Relaxed crystal structures

Cu2Ni2CoO5 (C2/m), relaxed in r2SCAN+U:
{"group": "C2/m", "cell": {"a": 15.376, "b": 4.086, "c": 3.069, "beta": 93.99}, "sites": [["Co", "2a", 0, 0, 0], ["Ni", "4i", 0.5985, 0, 0.5575], ["Cu", "4i", 0.1978, 0, 0.1629], ["O", "2b", 0, 0.5, 0], ["O", "4i", 0.0967, 0, 0.4944], ["O", "4i", 0.6909, 0, 0.0931]]}

LiCu2CoO4 (P2/m), relaxed in r2SCAN+U:
{"group": "P2/m", "cell": {"a": 5.118, "b": 2.853, "c": 5.298, "beta": 112.29}, "sites": [["Li", "1a", 0, 0, 0], ["Cu", "1e", 0.5, 0.5, 0], ["Cu", "1f", 0, 0.5, 0.5], ["Co", "1g", 0.5, 0, 0.5], ["O", "2m", 0.2989, 0, 0.7466], ["O", "2n", 0.2491, 0.5, 0.2972]]}
